Relaxed surfaces of Sr3RuO6 (P21/c)

Miller indices refer to the conventional cell with roughly a = 5.8 Å, b = 6.0 Å, c = 10.1 Å, beta = 124.5°. A slab's termination, or an adsorbate's site, needn't be the most stable one. Unless it was free, the lattice is the bulk crystal's, which may come from another functional.

A (001) slab (12 O, 2 Ru and 6 Sr atoms, net moment 4 μB), relaxed in RPBE with the first 10 atoms held:
20
Lattice="5.9147 0 0 0 6.1377 0 0 0 22.5723" pbc="T T F"
O 4.064 4.678 9.577
O 4.636 1.977 9.696
Sr 0.114 0 10.105
Ru 3.071 3.069 10.105
O 1.506 4.16 10.514
O 2.078 1.46 10.633
O 3.69 3.322 11.94
Sr 0.241 2.745 12.203
Sr 3.001 5.814 12.247
O 5.467 0.254 12.51
O 0.717 5.785 7.832
Sr 2.937 0.343 8.208
Sr 0.179 3.483 8.218
O 2.504 2.786 8.268
O 1.659 1.198 13.808
O 1.621 4.686 14.09
Ru 0.247 5.933 14.165
O 4.962 4.478 14.291
Sr 3.188 2.889 14.532
O 5.508 0.724 15.498

A (001) slab (12 O, 2 Ru and 6 Sr atoms, net moment 4 μB), relaxed in RPBE with the first 10 atoms held:
20
Lattice="5.9147 0 0 0 6.1377 0 0 0 22.5723" pbc="T T F"
O 0.717 5.785 6.582
Sr 2.937 0.343 6.958
O 2.504 2.786 7.018
Sr 0.179 3.483 6.968
O 4.064 4.678 8.327
O 4.636 1.977 8.446
Sr 0.114 0 8.855
Ru 3.071 3.069 8.855
O 1.506 4.16 9.264
O 2.078 1.46 9.383
O 3.661 3.256 10.76
Sr 3.059 5.753 10.895
Sr 0.336 2.809 10.977
O 5.362 0.427 11.415
O 1.714 1.127 12.54
O 1.629 4.623 12.674
Ru 0.31 5.916 12.933
O 5.013 4.47 13.02
Sr 3.244 2.864 13.183
O 5.768 0.539 14.424

A (001) slab (12 O, 2 Ru and 6 Sr atoms, net moment 4 μB), relaxed in RPBE with the first 10 atoms held:
20
Lattice="5.9147 0 0 0 6.1377 0 0 0 22.5723" pbc="T T F"
O 5.508 0.724 5.824
Sr 3.188 2.889 6.791
O 4.962 4.478 7.031
O 1.621 4.686 7.233
Ru 0.247 5.933 7.157
O 1.659 1.198 7.515
O 5.467 0.254 8.813
Sr 0.241 2.745 9.12
Sr 3.001 5.814 9.075
O 3.69 3.322 9.383
O 2.176 1.397 10.811
O 1.47 4.12 10.819
Ru 3.15 3.099 11.242
Sr 0.113 0.048 11.292
O 4.789 2.091 11.568
O 4.049 4.767 11.686
Sr 2.954 0.367 13.139
O 2.65 2.833 13.098
Sr 0.304 3.497 13.104
O 0.744 5.812 13.536

A (001) slab with H added as an adsorbate (1 H, 12 O, 2 Ru and 6 Sr atoms, net moment 4.9 μB), relaxed in RPBE with the first 10 atoms held:
21
Lattice="5.9147 0 0 0 6.1377 0 0 0 22.5723" pbc="T T F"
O 5.508 0.724 5.824
Sr 3.188 2.889 6.791
O 4.962 4.478 7.031
O 1.621 4.686 7.233
Ru 0.247 5.933 7.157
O 1.659 1.198 7.515
O 5.467 0.254 8.813
Sr 0.241 2.745 9.12
Sr 3.001 5.814 9.075
O 3.69 3.322 9.383
O 2.096 1.362 10.86
O 1.479 4.154 10.916
Sr 0.102 6.126 11.168
Ru 3.148 3.073 11.265
O 4.741 1.928 11.638
O 4.176 4.692 11.78
Sr 3.036 0.407 12.956
Sr 0.265 3.361 12.966
O 2.608 2.797 13.187
O 0.646 5.87 13.751
H 0.447 6.112 14.666

A (11-1) slab (36 O, 6 Ru and 18 Sr atoms, net moment 12 μB), relaxed in r2SCAN with the first 20 atoms held:
60
Lattice="8.2943 0 0 0.045 8.3792 0 0 0 26.745" pbc="T T F"
O 6.553 7.99 11.887
O 3.702 5.849 12.064
O 0.463 6.367 12.085
O 2.383 3.464 12.21
Sr 0.045 4.032 12.464
Ru 4.192 4.032 12.464
Ru 0.067 8.222 12.464
Sr 4.215 8.222 12.464
O 6.001 4.6 12.718
O 7.922 1.698 12.842
O 4.682 2.215 12.864
O 1.832 0.075 13.041
O 3.797 4.341 14.332
Sr 2.161 6.221 14.256
O 7.872 7.754 14.265
Sr 2.098 2.166 14.397
Sr 6.286 1.552 14.718
O 0.558 4.343 14.85
O 4.632 7.756 14.783
Sr 6.268 5.877 14.858
O 7.024 4.234 7.335
O 5.769 8.313 7.665
O 2.51 7.967 7.815
O 3.9 1.806 8.115
Sr 4.35 4.174 8.087
Sr 8.281 8.315 8.096
O 0.199 2.289 8.433
Ru 4.162 8.338 8.39
Ru 8.26 4.149 8.563
O 1.798 4.334 8.6
O 8.145 6.047 8.917
O 4.351 6.456 8.888
Sr 2.225 2.153 10.085
O 4.035 0.337 10.172
O 7.552 3.876 10.206
Sr 2.064 6.419 10.183
O 4.545 3.716 10.498
O 0.536 0.269 10.567
Sr 6.147 5.969 10.599
Sr 6.226 1.863 10.795
O 6.517 3.572 16.212
O 3.739 1.565 16.27
O 0.521 2.047 16.333
O 2.481 7.516 16.389
Ru 4.273 8.099 16.648
Ru 0.084 3.894 16.691
Sr 4.124 3.928 16.655
Sr 0.133 8.046 16.674
O 6.063 0.236 16.817
O 7.897 5.725 16.961
O 4.727 6.251 17.115
O 1.846 4.228 17.327
Sr 2.084 1.858 18.414
O 3.95 0.079 18.502
O 7.913 3.446 18.521
Sr 6.072 1.802 18.629
Sr 2.419 6.393 18.552
Sr 6.335 5.36 18.737
O 0.922 8.221 18.919
O 4.703 3.651 18.982

A (11-3) slab (48 O, 8 Ru and 24 Sr atoms, net moment 16 μB), relaxed in r2SCAN with the first 32 atoms held:
80
Lattice="8.3793 0 0 0.2696 11.8187 0 0 0 26.892" pbc="T T F"
O 2.01 3 11.423
Sr 2.147 5.738 11.751
Sr 6.202 5.808 11.879
O 2.106 9.528 11.905
Ru 0.157 2.983 11.977
Sr 4.347 2.983 11.977
O 6.857 8.256 12.049
Ru 0.292 8.892 11.977
Sr 4.481 8.892 11.977
Sr 2.492 0.157 12.075
Sr 6.546 0.228 12.203
O 6.684 2.965 12.531
O 0.399 1.298 12.85
O 0.87 7.438 13.077
O 4.034 5.034 13.299
O 4.945 10.831 13.316
O 0.627 3.914 13.593
O 8.365 9.935 13.576
O 3.791 1.51 13.815
O 4.262 7.65 14.042
O 6.357 5.983 14.361
Sr 6.494 8.72 14.689
O 6.183 0.692 14.843
Sr 2.169 8.791 14.817
Sr 0.179 0.056 14.915
Ru 4.369 0.056 14.915
Sr 0.314 5.965 14.915
Ru 4.504 5.965 14.915
Sr 6.839 3.14 15.013
O 2.824 11.239 14.987
Sr 2.514 3.21 15.141
O 2.651 5.947 15.469
O 4.2 6.42 7.535
O 3.939 1.261 7.944
O 8.407 3.426 8.031
O 0.407 9.409 8.13
O 6.124 0.106 8.762
Sr 6.381 2.608 8.764
Sr 8.467 5.689 8.808
Sr 0.356 11.667 8.875
Sr 2.078 2.838 9.032
Ru 4.29 0.048 9.189
O 2.441 5.359 9.229
Ru 4.306 5.853 9.15
O 6.178 6.334 9.31
Sr 6.848 8.8 9.302
Sr 2.34 8.947 9.321
O 4.628 10.032 9.318
O 2.65 11.743 9.571
O 4.69 4.13 9.696
O 8.099 1.951 10.404
O 0.57 7.74 10.445
O 3.977 7.041 10.516
O 4.582 0.891 10.767
O 8.102 10.345 10.851
O 8.277 4.644 11.049
O 4.763 4.304 15.843
O 5.208 10.422 16.041
O 8.458 8.057 16.125
O 4.091 1.208 16.447
O 0.684 1.907 16.376
O 4.941 6.997 16.488
O 8.35 4.818 17.196
O 2.281 9.024 17.321
Sr 2.321 0.001 17.571
Sr 6.192 0.148 17.59
O 6.862 2.613 17.582
O 0.303 10.735 17.574
Ru 0.355 3.095 17.742
O 2.22 3.589 17.663
Ru 0.371 8.9 17.703
Sr 2.582 6.11 17.86
Sr 4.574 9.1 18.017
Sr 4.573 3.259 18.084
Sr 6.659 6.34 18.128
O 6.916 8.842 18.13
O 4.523 11.357 18.762
O 4.633 5.522 18.861
O 0.722 7.687 18.948
O 0.461 2.528 19.357

A (111) slab (48 O, 8 Ru and 24 Sr atoms, net moment 16 μB), relaxed in r2SCAN with the first 32 atoms held:
80
Lattice="8.3793 0 0 -0.3586 11.753 0 0 0 27.2432" pbc="T T F"
O 2.466 5.698 11.508
Sr 2.103 3.054 11.947
Sr 6.157 2.925 12.016
Sr 0.09 5.764 12.144
Ru 4.28 5.764 12.144
O 2.248 11.087 12.121
Sr -0.089 11.641 12.144
Ru 4.101 11.641 12.144
O 6.312 0.441 12.167
Sr 6.457 8.474 12.342
Sr 2.403 8.604 12.273
O 6.094 5.83 12.781
O 4.571 10.016 13.061
O 3.974 4.155 13.172
O 0.31 7.817 13.406
O 0.825 1.711 13.634
O 3.702 6.851 13.609
O 4.217 0.745 13.837
O 0.554 4.407 14.071
O 7.977 10.299 14.183
O 6.812 2.732 14.462
Sr 6.449 0.088 14.901
Sr 1.766 11.711 14.971
Ru 0.247 2.798 15.099
Sr 4.437 2.798 15.099
O 6.595 8.12 15.076
Ru 0.068 8.674 15.099
Sr 4.258 8.674 15.099
O 1.921 9.228 15.122
Sr 6.749 5.637 15.227
Sr 2.424 5.508 15.296
O 2.062 2.864 15.735
O 8.251 4.166 8.127
O 4.15 6.328 8.218
O 4.449 0.312 8.297
O 6.823 8.277 8.327
O -0.007 10.446 8.347
Sr 4.303 8.562 8.889
Sr 4.257 2.703 9.01
Sr 2.032 5.844 9.118
Sr 6.272 5.807 9.107
O 1.734 8.635 9.167
Ru -0.114 8.837 9.243
Sr 6.265 11.733 9.318
O 6.617 2.468 9.38
Ru 0.087 2.96 9.408
O 1.978 3.35 9.425
Sr 2.141 11.387 9.451
O 0.516 1.193 9.698
O -0.16 7.047 10.125
O 4.339 10.599 10.458
O 4.825 4.602 10.676
O 7.763 9.739 10.731
O 8.247 3.709 11.022
O 4.582 7.369 11.032
O 3.977 1.471 11.11
O 0.551 7.091 16.134
O 8.324 1.193 16.212
O 4.66 4.853 16.221
O 4.785 10.576 16.512
O 8.082 3.96 16.567
O -0.17 9.716 16.786
O 4.687 1.515 17.118
O 4.011 7.369 17.545
O 2.549 5.212 17.818
Ru 4.44 5.602 17.835
Sr 2.028 8.928 17.792
O 6.289 6.094 17.863
Sr 6.283 8.582 17.925
Ru 4.282 11.478 18.001
Sr 2.495 2.718 18.125
Sr 6.634 2.755 18.136
O 2.434 11.68 18.076
Sr 0.27 5.859 18.233
Sr 0.224 0 18.355
O 6.084 0.285 18.916
O 0.078 8.25 18.946
O 4.175 9.869 18.896
O 0.377 2.234 19.025
O 4.656 4.396 19.117

A (001) slab (24 O, 4 Ru and 12 Sr atoms, net moment 8 μB), relaxed in r2SCAN with the first 18 atoms held:
40
Lattice="5.813 0 0 0 6.0351 0 0 0 30.6811" pbc="T T F"
Sr 0.178 2.685 12.095
Sr 2.889 5.702 12.137
O 5.318 0.233 12.385
O 1.065 4.449 13.692
O 1.652 1.074 13.782
Ru 0.096 0 14.189
Sr 3.003 3.018 14.189
O 4.353 4.962 14.597
O 4.94 1.586 14.687
O 0.687 5.802 15.994
Sr 3.116 0.333 16.242
Sr 0.015 3.35 16.284
O 2.444 2.784 16.532
O 4.004 4.604 17.839
O 4.591 1.944 17.929
Sr 0.128 0 18.336
Ru 3.035 3.018 18.336
O 1.479 4.091 18.744
O 0.647 5.724 7.758
Sr 2.859 0.336 8.167
O 2.561 2.787 8.174
Sr 0.208 3.421 8.174
O 3.941 4.663 9.59
O 4.633 2.033 9.686
Sr 0.047 0.024 10.034
Ru 3.03 3.029 10.006
O 2.071 1.368 10.43
O 1.403 4.035 10.362
O 3.532 3.235 11.847
O 2.034 1.406 18.782
O 3.555 3.144 20.201
Sr 2.995 5.643 20.297
Sr 0.304 2.772 20.367
O 5.283 0.41 20.704
O 1.656 1.115 21.887
O 1.547 4.545 22.091
Ru 0.251 5.84 22.246
O 4.832 4.439 22.298
Sr 3.174 2.787 22.596
O 5.516 0.63 23.656

A (10-1) slab (24 O, 4 Ru and 12 Sr atoms, net moment 8 μB), relaxed in r2SCAN with the first 16 atoms held:
40
Lattice="6.0351 0 0 0 8.2943 0 0 0 26.8134" pbc="T T F"
O 2.784 6.508 11.377
Sr 5.702 2.116 11.856
Ru 3.018 0.022 11.954
Sr 3.018 4.17 11.954
Sr 0.333 6.223 12.051
O 3.251 1.832 12.53
O 4.604 7.827 12.926
O 4.962 4.587 13.301
O 1.944 7.922 13.513
O 1.586 4.682 13.887
O 0.233 2.383 14.283
Sr 3.35 6.286 14.762
Sr 0 0.045 14.86
Ru 0 4.192 14.86
Sr 2.685 2.098 14.958
O 5.802 6.001 15.437
O 2.463 8.269 8.07
O 1.839 4.225 8.347
O 5.768 2.544 8.355
O 5.768 5.858 8.723
Sr 0.216 0.068 8.779
Sr 3.117 2.079 9.005
Sr 3.258 6.209 9.02
Ru 0.149 4.123 9.121
O 4.443 3.977 10.049
O 4.248 0.352 10.411
O 1.459 0.525 10.849
O 0.916 3.965 10.754
O 4.476 3.689 15.964
O 3.934 0.249 16.06
O 1.231 3.862 16.403
O 1.425 0.238 16.765
Ru 3.167 0.092 17.693
Sr 0.099 2.136 17.808
Sr 0.241 6.3 17.793
Sr 3.234 4.147 18.034
O 2.751 6.651 18.09
O 2.75 1.671 18.458
O 4.856 8.284 18.466
O 5.481 4.24 18.744

A (11-2) slab (36 O, 6 Ru and 18 Sr atoms, net moment 12 μB), relaxed in r2SCAN with the first 24 atoms held:
60
Lattice="8.3793 0 0 -4.0771 9.3118 0 0 0 27.2097" pbc="T T F"
O -0.313 1.529 11.503
Sr 0.135 5.607 11.466
Ru 4.324 5.607 11.466
O -2.24 6.234 11.598
O 4.902 3.88 12.051
Sr -1.585 8.503 12.532
Sr 2.469 8.529 12.676
O 2.01 2.095 12.81
O -0.085 3.778 13.033
Ru 0.157 1.903 13.331
Sr 4.347 1.903 13.331
O 4.018 6.093 13.313
O 0.598 7.025 13.348
O 0.399 0.029 13.628
O 6.684 1.711 13.851
Sr 2.147 4.589 13.985
Sr 6.202 4.615 14.129
O -0.286 9.238 14.61
O -1.523 6.884 15.063
O 0.627 2.277 15.158
O 4.034 3.432 15.232
Ru 0.292 7.511 15.195
Sr 4.481 7.511 15.195
O 2.106 8.137 15.327
O 4.399 7.382 8.06
Sr 2.562 6.215 8.916
Sr -1.958 6.605 9.026
O 3.682 1.658 9.073
O 0.39 7.719 9.119
O 6.031 0.575 9.378
Sr 4.263 9.26 9.492
O -0.138 4.193 9.586
O 4.644 5.022 9.666
Ru 4.247 0.118 9.753
O -1.735 8.971 10.08
Sr 6.218 2.99 10.163
Sr 1.759 2.779 10.5
O 3.692 7.337 10.835
O 2.449 4.993 11.296
O 4.546 0.248 11.542
O 0.844 5.755 15.843
Sr 6.503 1.039 16.203
Sr 2.43 0.902 16.252
O 4.4 5.695 16.76
O -3.821 9.207 16.868
Ru 4.382 3.789 16.975
O 0.019 8.133 16.996
O 6.19 3.863 17.236
O 4.428 1.897 17.357
Sr 0.354 3.785 17.638
Sr 2.222 6.724 17.791
Sr -1.795 6.674 17.865
O 2.912 3.958 17.97
O 2.538 9.145 18.491
O -1.992 9.208 18.648
O 0.211 5.811 18.711
Ru -3.911 9.249 18.687
Sr 4.374 0.235 19.04
O 0.102 1.58 19.305
O 4.453 7.655 19.444

A (100) slab (36 O, 6 Ru and 18 Sr atoms, net moment 12 μB), relaxed in r2SCAN with the first 26 atoms held:
60
Lattice="6.0351 0 0 0 10.0916 0 0 0 29.7327" pbc="T T F"
O 2.784 3.978 12.478
O 0.233 9.024 12.478
O 4.962 1.3 12.944
Sr 0.333 3.356 12.865
O 4.091 6.346 12.944
Sr 2.685 8.402 12.865
O 1.586 1.04 13.478
O 1.432 6.085 13.478
Ru 0 0.079 13.991
Ru 3.018 5.124 13.991
O 4.604 4.164 14.504
O 4.449 9.209 14.504
O 1.944 3.903 15.038
O 1.074 8.949 15.038
Sr 3.35 1.847 15.117
Sr 5.702 6.892 15.117
O 5.802 1.225 15.505
O 3.251 6.271 15.505
Sr 0 3.469 16.38
Sr 3.018 8.515 16.38
O 2.784 0.666 17.255
O 0.233 5.712 17.255
Sr 0.333 0.045 17.642
Sr 2.685 5.091 17.642
O 4.091 3.034 17.722
O 4.962 8.08 17.722
O 0.9 3.125 7.823
Sr 5.876 7.178 7.947
O 3.991 9.231 8.05
O 2.363 6.803 8.2
Sr 2.462 1.188 8.355
O 4.969 4.823 8.517
O 1.22 9.181 8.53
Ru 5.943 3.414 9.244
Ru 2.86 8.284 9.151
O 4.433 2.422 9.571
O 4.545 7.449 9.866
O 0.994 2.01 10.181
Sr 3.099 5.312 10.227
Sr 5.651 10.031 10.307
O 3.112 9.796 10.439
O 0.488 4.551 10.563
O 2.01 7.468 10.657
Sr 2.982 1.739 11.632
Sr 6.004 6.76 11.629
O 1.632 7.8 18.199
O 1.402 2.733 18.305
Ru 3.007 1.779 18.784
Ru 0.048 6.917 18.835
O 4.635 0.804 19.319
O 4.467 6.033 19.353
Sr 5.493 3.776 19.652
Sr 3.471 8.552 19.651
O 1.986 0.458 19.772
O 1.144 5.664 19.833
O 5.91 8.17 20.224
O 3.278 2.9 20.265
Sr 0.144 0.728 21.136
Sr 2.104 4.357 21.566
O 0.363 2.961 21.74

A (21-3) slab (60 O, 10 Ru and 30 Sr atoms, net moment 20 μB), relaxed in r2SCAN with the first 34 atoms held:
100
Lattice="10.2576 0 0 3.1924 11.3826 0 0 0 27.8604" pbc="T T F"
O 2.06 6.44 11.767
Sr 8.259 9.923 11.834
O 6.628 1.043 12.028
Sr 7.054 3.769 12.108
O 8 7.438 12.292
O 0.842 0.74 12.454
Sr 10.294 2.991 12.684
Sr 11.89 8.682 12.684
O 9.488 5.242 12.914
O 5.523 9.926 13.077
Sr 3.276 2.213 13.26
O 3.702 4.939 13.341
Sr 5.264 7.442 13.535
O 11.462 10.925 13.602
O 8.266 2.265 13.786
Ru 6.941 0.893 13.93
O 6.937 5.537 13.882
Ru 8.537 6.585 13.93
O 10.137 7.632 13.979
O 8.807 10.904 14.074
O 5.611 2.245 14.259
Sr 11.81 5.727 14.326
O 3.114 8.23 14.52
Sr 3.54 10.956 14.601
O 1.293 3.243 14.784
O 7.586 7.927 14.946
Sr 5.183 4.487 15.176
Sr 6.78 10.178 15.176
O 2.781 1.046 15.406
O 9.074 5.731 15.569
O 7.253 0.743 15.833
Sr 10.019 9.4 15.752
Sr 8.815 3.246 16.027
O 4.756 6.729 16.094
Sr 9.538 0.073 7.896
O 9.737 2.36 8.101
O 11.533 9.175 8.066
O 7.189 3.244 8.229
O 3.763 2.081 8.415
O 5.061 6.786 8.36
Sr 4.917 4.411 8.46
Sr 6.319 11.151 8.637
O 10.047 4.758 8.82
O 8.562 10.453 8.931
Ru 8.717 3.608 9.075
Ru 10.145 9.58 9.126
O 7.68 0.052 9.195
O 9.227 7.971 9.166
Sr 1.719 2.87 9.365
O 0.988 0.177 9.633
O 2.943 5.182 9.602
Sr 3.364 7.748 9.681
Sr 5.666 1.499 9.811
Sr 6.828 7.212 9.901
O 7.799 4.986 10.093
O 5.875 9.396 10.357
O 8.938 2.696 10.635
Sr 9.995 6.273 10.797
O 10.527 9.386 10.883
O 4.775 3.698 11.002
O 3.388 0.408 11.185
O 4.758 6.402 11.249
Sr 8.886 0.272 11.282
Ru 3.435 5.055 11.427
O 3.361 9.655 11.375
Ru 4.955 10.725 11.411
O 2.064 3.696 11.644
O 4.712 9.473 16.097
Ru 1.844 2.446 16.443
O 3.441 3.533 16.414
Ru 3.413 8.109 16.41
O 10.514 1.306 16.609
O 2.079 6.763 16.587
Sr 4.976 1.633 16.746
O 12.329 9.481 16.829
Sr 7.077 6.723 16.938
O 6.535 3.844 17.148
O 11.147 3.789 17.472
O 7.956 10.75 17.507
Sr 8.487 0.319 17.838
O 9.163 8.067 17.808
Sr 10.448 6.011 17.922
O 2.531 1.693 18.092
Sr 3.521 5.366 18.107
Sr 5.077 10.705 18.082
O 6.641 8.701 18.214
O 3.882 8.012 18.329
O 8.401 2.681 18.524
Ru 8.395 9.443 18.709
Ru 7.108 4.06 18.896
O 5.821 5.552 19.001
O 10.079 10.198 18.994
O 8.397 5.265 19.127
Sr 10.704 2.21 19.296
Sr 12.207 8.982 19.383
O 3.192 11.202 19.44
O 1.941 6.547 19.563
Sr 5.725 7.632 19.994
O 6.37 3.232 20.196
O 7.843 9.26 20.369

A (010) slab (24 O, 4 Ru and 12 Sr atoms, net moment 8 μB), relaxed in r2SCAN with the first 16 atoms held:
40
Lattice="5.813 0 0 -0.0642 8.2941 0 0 0 27.3157" pbc="T T F"
Sr 2.761 6.199 11.816
O 0.559 2.342 11.916
Sr 0 0 12.149
Ru -0.032 4.147 12.149
O 5.19 5.952 12.382
Sr 2.988 2.095 12.482
O 1.524 4.554 13.223
O 1.874 7.796 13.581
O 4.812 3.649 13.735
O 4.463 0.407 14.093
Sr 0.049 6.242 14.834
O 2.316 1.805 14.934
Ru 2.906 0 15.167
Sr 2.874 4.147 15.167
O 3.433 6.489 15.4
Sr 5.699 2.052 15.499
O 5.303 4.138 8.236
O 4.698 0.19 8.408
O 2.416 1.625 8.569
O 2.823 6.598 8.757
Sr 3.009 4.072 8.858
Sr 0.083 6.334 8.948
Ru 3.041 0.073 9.239
Sr 0.066 2.144 9.473
O 1.28 8.102 10.186
O 1.05 4.638 10.562
O 3.811 0.297 10.86
O 4.217 3.781 10.98
O 1.278 7.928 16.336
O 0.873 4.445 16.456
O 3.988 0.49 16.754
O 4.219 3.955 17.129
Sr 2.94 6.291 17.842
Ru 0.103 4.22 18.077
Sr 3.022 2.187 18.368
Sr 0.071 8.219 18.458
O 5.762 2.45 18.559
O 5.291 5.772 18.746
O 1.76 4.337 18.907
O 2.365 8.285 19.08

A (21-3) slab (60 O, 10 Ru and 30 Sr atoms, net moment 20 μB), relaxed in r2SCAN with the first 34 atoms held:
100
Lattice="10.2576 0 0 3.1924 11.3826 0 0 0 27.6304" pbc="T T F"
Sr 11.81 5.727 11.604
O 3.114 8.23 11.798
Sr 3.54 10.956 11.878
O 1.293 3.243 12.062
O 7.586 7.927 12.224
Sr 5.183 4.487 12.454
Sr 6.78 10.178 12.454
O 2.781 1.046 12.684
O 9.074 5.731 12.847
Sr 10.019 9.4 13.03
O 7.253 0.743 13.111
Sr 8.815 3.246 13.305
O 4.756 6.729 13.372
O 4.752 9.452 13.556
O 10.487 1.341 13.652
Ru 1.83 2.389 13.7
O 3.43 3.437 13.749
Ru 3.426 8.08 13.7
O 2.1 6.708 13.844
O 12.354 9.432 14.029
Sr 5.103 1.532 14.096
O 6.665 4.034 14.29
Sr 7.09 6.76 14.371
O 8.036 10.43 14.554
O 11.136 3.732 14.716
Sr 8.734 0.291 14.946
Sr 10.33 5.982 14.946
O 9.524 8.233 15.176
O 2.367 1.535 15.339
Sr 3.313 5.204 15.522
O 3.738 7.93 15.603
Sr 5.3 10.433 15.797
O 8.306 2.533 15.864
O 8.303 5.256 16.048
O 3.978 5.761 7.452
O 8.685 2.434 8.142
Sr 8.254 0.075 8.17
O 10.383 9.082 8.195
O 3.462 10.257 8.23
O 3.315 0.024 8.344
Sr 9.898 6.695 8.301
O 5.792 8.926 8.377
O 2.198 3.671 8.771
Ru 3.37 5.01 8.829
Ru 5.078 10.503 8.902
O 4.678 3.74 9.039
O 1.914 6.224 9.073
Sr 8.388 9.758 9.203
O 6.418 1.005 9.384
Sr 7.063 3.6 9.524
O 7.951 7.344 9.576
O 1.317 0.72 9.819
Sr 10.403 2.849 9.818
Sr 12.099 8.652 9.797
Sr 3.69 1.752 10.211
O 9.481 5.15 10.165
O 3.85 5.571 10.522
O 5.333 9.864 10.597
Sr 5.52 7.419 10.705
O 11.462 10.836 10.753
O 8.377 2.139 11.031
O 10.182 7.609 11.101
Ru 6.971 0.863 11.207
O 6.961 5.471 11.194
Ru 8.562 6.534 11.201
O 8.731 10.916 11.38
O 5.706 2.309 11.591
O 10.21 10.642 16.148
Ru 6.965 3.898 16.21
Ru 8.582 9.624 16.186
O 5.536 2.664 16.408
O 7.007 8.539 16.421
Sr 11.768 8.712 16.364
Sr 10.635 2.69 16.724
O 5.671 5.335 16.688
O 13.389 11.307 16.753
O 11.725 6.273 16.969
O 7.685 11.04 17.142
O 2.588 3.936 17.641
Sr 6.568 0.98 17.839
Sr 4.819 7.564 17.882
Sr 3.118 1.494 17.971
O 9.331 8.93 18.008
O 7.454 3.622 18.216
Sr 8.477 6.376 18.223
O 5.094 10.39 18.366
O 2.744 9.122 18.523
Ru 3.285 10.987 18.549
Ru 1.617 5.414 18.559
Sr 5.058 4.083 18.794
O 10.485 4.264 18.837
O 0.693 1.386 18.921
Sr 7.233 9.603 19.099
O 8.605 0.104 19.333
O 6.664 7.381 19.311
O 4.935 1.795 19.365
O 3.139 5.77 19.412
O 10.845 6.712 19.461
Sr 9.025 2.559 19.716
Sr 11.014 9.046 19.698

A (12-2) slab (60 O, 10 Ru and 30 Sr atoms, net moment 18.4 μB), relaxed in r2SCAN with the first 34 atoms held:
100
Lattice="10.1653 0 0 -3.4436 11.243 0 0 0 28.1298" pbc="T T F"
Sr 5.101 1.638 11.924
O -1.855 6.351 12.017
O 4.887 4.324 12.148
O -0.195 4.242 12.278
O 2.752 9.311 12.351
Sr 3.379 6.902 12.485
Sr 8.443 2.382 12.792
Sr 6.722 8.003 12.792
Sr -0.101 9.105 13.098
O 0.526 6.696 13.233
O 6.917 0.522 13.305
O 1.835 0.439 13.436
O 5.133 9.656 13.567
Sr 1.621 3.126 13.66
O 6.855 3.784 13.96
O 5.609 6.229 13.967
Ru 5.041 4.383 14.065
Ru 3.319 10.004 14.065
O 4.474 2.537 14.163
O 3.227 4.982 14.17
Sr -1.703 5.639 14.47
O 1.505 10.353 14.563
O -1.917 8.326 14.694
O 3.165 8.243 14.824
O -0.609 2.069 14.897
Sr 6.74 10.903 15.031
Sr 3.361 0.762 15.338
Sr 1.639 6.384 15.338
Sr 6.703 1.864 15.644
O 3.887 10.698 15.779
O 0.113 4.524 15.851
O 5.195 4.441 15.982
O 1.773 2.414 16.113
Sr 4.981 7.128 16.206
O 6.591 2.048 7.468
Sr 6.597 11.125 7.636
O -1.204 10.487 7.751
Sr 3.124 1.396 8.532
O 1.901 3.535 8.498
O 3.397 7.995 8.503
Sr 1.458 5.874 8.605
O 6.674 7.153 8.568
O 8.712 1.333 8.845
O 5.693 9.484 8.948
Ru 6.903 1.758 9.13
Ru 5.046 7.673 9.172
O 4.628 5.865 9.366
Sr -1.823 8.882 9.515
O 1.219 0.335 9.617
O 5.107 2.345 9.575
O -0.634 5.329 9.765
O 6.543 0.17 9.901
Sr 0.103 2.898 10.018
Sr 1.804 9.417 10.165
Sr 3.485 4.052 10.288
Sr 6.974 5.233 10.3
O 7.503 2.894 10.451
O 0.132 7.798 10.642
O 1.828 5.7 10.961
O 5.104 7.921 10.965
Sr 5.18 10.538 11.147
O 0.067 10.904 11.16
O 2.436 2.148 11.345
Ru 1.716 0.365 11.532
Ru -0.032 6.006 11.501
O -2.407 9.788 11.66
O -0.066 1.101 11.786
O -0.007 7.68 16.373
O -1.105 10.217 16.482
Ru -0.086 2.74 16.621
Ru -1.805 8.371 16.597
O 6.601 9.048 16.736
O 7.632 6.564 16.768
Sr 1.545 9.51 16.946
O 8.239 3.258 17.127
O 4.773 1.669 17.154
Sr 3.243 3.711 17.193
O -0.292 1.019 17.458
O 2.242 5.96 17.835
O 3.328 8.21 17.944
Sr -0.433 5.741 18.011
Sr 6.374 4.73 18.216
Sr 4.992 10.178 18.17
O -1.412 8.45 18.434
O 6.815 0.688 18.522
O 0.516 3.42 18.497
Sr -1.676 11.091 18.69
O 5.252 6.957 18.803
Ru 5.053 1.265 18.904
Ru 3.419 6.708 19.08
O 3.211 1.928 19.254
Sr 8.455 2.504 19.334
O 3.978 4.897 19.261
O 1.03 10.868 19.262
O 8.118 5.184 19.703
O 5.78 2.556 19.895
O 6.742 9.942 19.858
Sr 7.234 7.592 20.007
Sr 2.147 3.707 20.172
O 2.727 7.08 20.565
